Relaxed point defects in MgHfZr2N4 (I4/mmm)

Each is one defect in a periodic cell, named by the atoms that it adds and removes. Nearby atoms may have rearranged, and its site needn't be the most stable one. Unless it was free, the lattice is the bulk crystal's, which may come from another functional.

One interstitial H atom (HHf5Mg5N20Zr10), relaxed in r2SCAN with the lattice free:
41
Lattice="6.7778 -2.2538 4.5472 -4.5106 9.0301 -9.0987 9.036 4.5319 9.108" pbc="T T T"
Zr -2.281 9.034 -6.811
N -0.006 6.78 -4.549
Hf -0.008 9.056 -4.547
Zr 2.216 4.502 -2.305
N 2.253 6.764 -2.285
Zr 2.256 9.05 -2.257
N 2.25 11.319 -2.254
N -0.092 4.609 -2.137
N 4.598 11.377 -0.065
Hf 2.263 2.259 0.001
N 4.516 2.27 0.006
N 2.256 4.521 0.002
Mg 4.517 4.519 -0.004
N 4.529 6.795 0
Mg 4.532 9.035 -0.009
N 6.759 9.047 0.02
N 4.523 -0.004 2.28
Zr 4.518 2.274 2.294
Zr 6.793 4.525 2.278
N 4.521 4.55 2.276
Zr 4.5 6.787 2.266
N 6.771 6.778 2.274
Zr 6.795 9.047 2.283
N 6.772 11.32 2.291
Mg 6.778 -2.231 4.54
N 6.774 0.018 4.547
Hf 9.028 4.537 4.547
N 8.969 6.719 4.482
Mg 6.771 2.279 4.562
N 6.755 4.535 4.569
Mg 6.762 6.788 4.559
Hf 9.053 9.036 4.594
H 10.125 7.965 5.709
N 9.033 0.011 6.823
Zr 9.022 2.272 6.844
N 9.04 4.55 6.832
Zr 9.045 6.839 6.806
N 11.364 6.735 6.913
Hf 11.29 2.276 9.114
N 11.302 4.551 9.107
Zr 13.582 2.283 11.379
